Relaxed structures from a DFT study of Ni on W's site in W (Im-3m)

They can include metastable forms and reference structures, such as a clean host or a free molecule. Learned potentials proposed many of the starting structures, and made any amorphous part.

A periodic cell (NiW215), relaxed in r2SCAN:
216
Lattice="-9.507 9.507 9.507 9.507 -9.507 9.507 9.507 9.507 -9.507" pbc="T T T"
W 7.926 7.926 -7.926
W 6.338 6.338 -6.338
W 9.507 6.343 -6.343
W 6.343 9.507 -6.343
W 4.753 4.753 -4.753
W 7.923 4.755 -4.755
W 11.091 4.755 -4.755
W 4.755 7.923 -4.755
W 7.923 7.923 -4.755
W 4.755 11.091 -4.755
W 3.169 3.169 -3.169
W 6.337 3.169 -3.169
W 9.507 3.169 -3.169
W 12.677 3.169 -3.169
W 3.169 6.337 -3.169
W 6.338 6.338 -3.17
W 9.507 6.339 -3.171
W 3.169 9.507 -3.169
W 6.339 9.507 -3.171
W 3.169 12.677 -3.169
W 1.581 1.581 -1.581
W 4.752 1.583 -1.583
W 7.922 1.584 -1.584
W 11.092 1.584 -1.584
W 14.262 1.584 -1.583
W 1.584 4.752 -1.584
W 4.752 4.752 -1.584
W 7.922 4.753 -1.585
W 11.092 4.753 -1.585
W 1.584 7.922 -1.584
W 4.753 7.922 -1.585
W 7.923 7.923 -1.585
W 1.584 11.092 -1.584
W 4.753 11.092 -1.585
W 1.583 14.262 -1.583
Ni 0 0 0
W 3.126 0 0
W 6.326 0 0
W 9.507 0 0
W 12.688 0 0
W 15.888 0 0
W 0 3.126 0
W 3.164 3.164 0
W 6.336 3.168 0
W 9.507 3.169 0
W 12.678 3.168 0
W 0 6.326 0
W 3.168 6.336 0
W 6.338 6.338 0
W 9.507 6.338 0
W 0 9.507 0
W 3.169 9.507 0
W 6.338 9.507 0
W 0 12.688 0
W 3.168 12.678 0
W 0 15.888 0
W 1.581 -1.581 1.581
W 4.752 -1.583 1.583
W 7.922 -1.584 1.584
W 11.092 -1.584 1.584
W 14.262 -1.584 1.584
W -1.581 1.581 1.581
W 1.581 1.581 1.581
W 4.752 1.584 1.584
W 7.922 1.584 1.584
W 11.092 1.584 1.584
W 14.262 1.584 1.584
W -1.583 4.752 1.583
W 1.584 4.752 1.584
W 4.752 4.752 1.584
W 7.922 4.753 1.585
W 11.092 4.753 1.585
W -1.584 7.922 1.584
W 1.584 7.922 1.584
W 4.753 7.922 1.585
W 7.923 7.923 1.585
W -1.584 11.092 1.584
W 1.584 11.092 1.584
W 4.753 11.092 1.585
W -1.584 14.262 1.584
W 1.583 14.262 1.584
W 0 0 3.126
W 3.169 -3.169 3.169
W 6.337 -3.169 3.169
W 9.507 -3.169 3.169
W 12.677 -3.169 3.169
W 3.164 0 3.164
W 6.336 0 3.168
W 9.507 0 3.169
W 12.678 0 3.168
W -3.169 3.169 3.169
W 0 3.164 3.164
W 3.169 3.169 3.169
W 6.337 3.169 3.169
W 9.507 3.169 3.169
W 12.677 3.169 3.169
W -3.169 6.337 3.169
W 0 6.336 3.168
W 3.169 6.337 3.169
W 6.338 6.338 3.17
W 9.507 6.339 3.171
W -3.169 9.507 3.169
W 0 9.507 3.169
W 3.169 9.507 3.169
W 6.339 9.507 3.171
W -3.169 12.677 3.169
W 0 12.678 3.168
W 3.169 12.677 3.169
W 4.753 -4.753 4.753
W 7.923 -4.755 4.755
W 11.091 -4.755 4.755
W 1.584 -1.584 4.752
W 4.752 -1.584 4.752
W 7.922 -1.585 4.753
W 11.092 -1.585 4.753
W -1.583 1.583 4.752
W 1.583 1.584 4.752
W 4.752 1.584 4.752
W 7.922 1.585 4.753
W 11.092 1.585 4.753
W -4.753 4.753 4.753
W -1.584 4.752 4.752
W 1.584 4.752 4.752
W 4.753 4.753 4.753
W 7.923 4.755 4.755
W 11.091 4.755 4.755
W -4.755 7.923 4.755
W -1.585 7.922 4.753
W 1.585 7.922 4.753
W 4.755 7.923 4.755
W 7.923 7.923 4.755
W -4.755 11.091 4.755
W -1.585 11.092 4.753
W 1.585 11.092 4.753
W 4.755 11.091 4.755
W 6.338 -6.338 6.338
W 9.507 -6.343 6.343
W 3.169 -3.169 6.337
W 6.338 -3.17 6.338
W 9.507 -3.171 6.339
W 0 0 6.326
W 3.168 0 6.336
W 6.338 0 6.338
W 9.507 0 6.338
W -3.169 3.169 6.337
W 0 3.168 6.336
W 3.169 3.169 6.337
W 6.338 3.17 6.338
W 9.507 3.171 6.339
W -6.338 6.338 6.338
W -3.17 6.338 6.338
W 0 6.338 6.338
W 3.17 6.338 6.338
W 6.338 6.338 6.338
W 9.507 6.343 6.343
W -6.343 9.507 6.343
W -3.171 9.507 6.339
W 0 9.507 6.338
W 3.171 9.507 6.339
W 6.343 9.507 6.343
W 7.926 -7.926 7.926
W 4.755 -4.755 7.923
W 7.923 -4.755 7.923
W 1.584 -1.584 7.922
W 4.753 -1.585 7.922
W 7.923 -1.585 7.923
W -1.584 1.584 7.922
W 1.584 1.584 7.922
W 4.753 1.585 7.922
W 7.923 1.585 7.923
W -4.755 4.755 7.923
W -1.585 4.753 7.922
W 1.585 4.753 7.922
W 4.755 4.755 7.923
W 7.923 4.755 7.923
W -7.926 7.926 7.926
W -4.755 7.923 7.923
W -1.585 7.923 7.923
W 1.585 7.923 7.923
W 4.755 7.923 7.923
W 7.926 7.926 7.926
W 6.343 -6.343 9.507
W 3.169 -3.169 9.507
W 6.339 -3.171 9.507
W 0 0 9.507
W 3.169 0 9.507
W 6.338 0 9.507
W -3.169 3.169 9.507
W 0 3.169 9.507
W 3.169 3.169 9.507
W 6.339 3.171 9.507
W -6.343 6.343 9.507
W -3.171 6.339 9.507
W 0 6.338 9.507
W 3.171 6.339 9.507
W 6.343 6.343 9.507
W 4.755 -4.755 11.091
W 1.584 -1.584 11.092
W 4.753 -1.585 11.092
W -1.584 1.584 11.092
W 1.584 1.584 11.092
W 4.753 1.585 11.092
W -4.755 4.755 11.091
W -1.585 4.753 11.092
W 1.585 4.753 11.092
W 4.755 4.755 11.091
W 3.169 -3.169 12.677
W 0 0 12.688
W 3.168 0 12.678
W -3.169 3.169 12.677
W 0 3.168 12.678
W 3.169 3.169 12.677
W 1.583 -1.583 14.262
W -1.584 1.584 14.262
W 1.584 1.584 14.262
W 0 0 15.888
